Relaxed surfaces of Zn2LiScS4 (Pmn21)

Miller indices refer to the conventional cell with roughly a = 7.8 Å, b = 6.7 Å, c = 6.3 Å. A slab's termination, or an adsorbate's site, needn't be the most stable one. Unless it was free, the lattice is the bulk crystal's, which may come from another functional.

A (110) slab (4 Li, 16 S, 4 Sc and 8 Zn atoms), relaxed in r2SCAN+rVV10:
32
Lattice="6.2992 0 0 0 10.3217 0 0 0 24.3749" pbc="T T F"
S 0.697 2.182 7.448
Li 3.049 2.03 7.621
S 3.949 10.177 7.79
Zn 6.044 0.368 8.329
S 0.868 6.031 8.67
Sc 0.098 3.748 9.144
S 3.91 3.649 9.254
Zn 2.959 5.695 9.38
S 0.757 9.52 10.024
Sc 3.218 9.579 9.972
Zn 0.077 7.309 10.437
S 4.042 7.315 10.487
Zn 3.209 2.922 11.409
S 0.872 3.02 11.37
Li 0.087 0.767 11.731
S 3.962 0.763 11.804
S 0.813 6.66 12.571
Li 3.237 6.656 12.644
S 4.022 4.402 13.004
Zn 0.059 4.5 12.966
S 0.893 0.107 13.888
Zn 3.227 0.113 13.938
Sc 0.068 8.165 14.403
S 3.907 8.224 14.351
Zn 6.108 1.728 14.995
S 0.761 3.774 15.121
Sc 3.248 3.675 15.23
S 4.018 1.392 15.705
Zn 2.894 7.055 16.046
S 0.799 7.568 16.585
Li 6.198 5.393 16.754
S 3.847 5.241 16.927

A (010) slab (4 Li, 16 S, 4 Sc and 8 Zn atoms), relaxed in r2SCAN+rVV10:
32
Lattice="6.2992 0 0 0 7.736 0 0 0 26.4298" pbc="T T F"
S 3.897 1.957 7.313
S 3.897 5.779 7.313
Zn 5.95 1.945 8.062
Zn 5.95 5.791 8.062
Sc 3.221 0 8.513
Li 3.223 3.868 8.542
S 0.728 0 8.615
S 0.765 3.868 8.65
S 3.961 0 10.911
S 3.954 3.868 10.946
Li 0.077 0 10.999
Sc 0.107 3.868 11.04
Zn 3.263 1.913 12.051
Zn 3.263 5.823 12.051
S 0.923 1.897 12.187
S 0.923 5.839 12.187
S 4.072 1.971 14.243
S 4.072 5.765 14.243
Zn 0.114 1.955 14.378
Zn 0.114 5.781 14.378
Sc 3.257 0 15.389
Li 3.227 3.868 15.431
S 0.804 0 15.484
S 0.812 3.868 15.519
S 3.915 0 17.779
S 3.877 3.868 17.814
Li 0.073 0 17.887
Sc 0.071 3.868 17.917
Zn 2.801 1.923 18.368
Zn 2.801 5.813 18.368
S 0.748 1.911 19.117
S 0.748 5.825 19.117

A (120) slab (8 Li, 32 S, 8 Sc and 16 Zn atoms), relaxed in r2SCAN+rVV10:
64
Lattice="6.2992 0 0 0 16.9137 0 0 0 28.5949" pbc="T T F"
S 3.924 0.779 7.355
S 0.687 3.083 7.762
Li 3.035 2.886 7.868
Zn 5.993 1.104 8.06
S 3.909 14.072 8.902
Sc 3.225 16.352 9.205
S 0.739 16.385 9.312
Zn 5.962 14.401 9.575
Sc 0.101 4.102 9.83
S 3.913 3.982 9.885
S 0.873 6.427 10.092
S 3.926 10.596 10.474
Zn 2.965 5.881 10.657
Li 3.234 12.861 10.817
S 0.777 12.899 10.92
Zn 6 10.893 11.135
S 3.964 0.41 11.408
Li 0.09 0.494 11.459
Zn 3.225 2.585 11.679
S 0.893 2.737 11.724
Zn 0.079 7.088 12.163
S 4.043 7.104 12.204
S 0.752 9.347 12.438
Sc 3.218 9.414 12.41
S 3.946 13.822 13.033
Sc 0.102 13.881 13.098
Zn 3.254 16.061 13.231
S 0.914 16.15 13.338
S 4.046 3.591 13.636
Zn 0.094 3.595 13.72
S 0.807 5.817 13.996
Li 3.226 5.825 14.046
Li 0.076 10.311 14.549
S 3.957 10.319 14.599
Zn 3.244 12.541 14.875
S 0.896 12.545 14.959
S 4.063 16.9 15.257
Zn 0.105 0.075 15.364
Sc 3.251 2.255 15.497
S 0.796 2.314 15.562
Sc 0.068 6.722 16.185
S 3.901 6.789 16.157
S 0.893 9.032 16.391
Zn 3.229 9.048 16.431
S 4.043 13.399 16.871
Zn 0.075 13.551 16.916
Li 3.239 15.642 17.136
S 0.815 15.726 17.187
Zn 2.85 5.243 17.46
S 3.927 3.238 17.675
Li 0.085 3.275 17.778
Zn 6.115 10.255 17.938
S 0.776 5.54 18.121
S 4.023 9.709 18.503
S 0.763 12.154 18.71
Sc 3.25 12.034 18.765
Zn 2.813 1.735 19.02
S 3.889 16.665 19.283
Sc 0.076 16.697 19.39
S 0.76 2.064 19.693
Zn 2.844 15.032 20.535
Li 6.185 13.251 20.727
S 3.836 13.053 20.833
S 0.774 15.357 21.24

A (101) slab (6 Li, 24 S, 6 Sc and 12 Zn atoms), relaxed in r2SCAN+rVV10 with the first 22 atoms held:
48
Lattice="6.8332 0 0 0 9.9763 0 0 0 29.554" pbc="T T F"
S 4.485 2.992 11.759
S 2.348 7.98 11.759
Li 5.688 4.982 12.335
Li 1.145 9.97 12.335
S 1.19 4.535 12.884
S 5.644 9.523 12.884
Zn 4.524 1.501 13.554
Zn 2.309 6.489 13.554
S 2.348 0.96 14.166
S 4.485 5.948 14.166
Sc 1.148 2.984 14.789
Sc 5.685 7.972 14.789
S 5.637 2.531 15.345
S 1.196 7.519 15.345
Zn 4.524 4.493 15.99
Zn 2.309 9.481 15.99
S 2.348 4.003 16.644
S 4.485 8.991 16.644
Li 5.688 1.004 17.219
Li 1.145 5.992 17.219
S 1.19 0.557 17.768
S 5.644 5.545 17.768
S 5.816 3.524 8.112
S 1.217 8.299 8.067
Li 5.717 8.144 8.291
S 2.323 4.74 9.163
Zn 2.148 9.944 9.231
S 4.426 9.879 9.209
Zn 4.552 4.905 9.251
Sc 5.673 1.96 9.828
Sc 1.242 6.764 9.908
S 5.633 6.593 10.404
S 1.164 1.5 10.547
Zn 2.302 3.467 11.077
Zn 4.506 8.534 11.124
Zn 2.29 2.489 18.4
Zn 4.595 7.507 18.433
S 2.348 7.097 19.039
S 4.504 1.98 19.061
Sc 5.651 4.05 19.746
Sc 1.16 9.128 19.806
S 1.165 3.532 20.212
S 5.717 8.367 20.3
Zn 4.303 0.105 20.413
Zn 2.602 5.324 20.379
S 2.418 0.188 21.577
Li 2.943 2.584 21.553
S 4.319 4.685 21.628
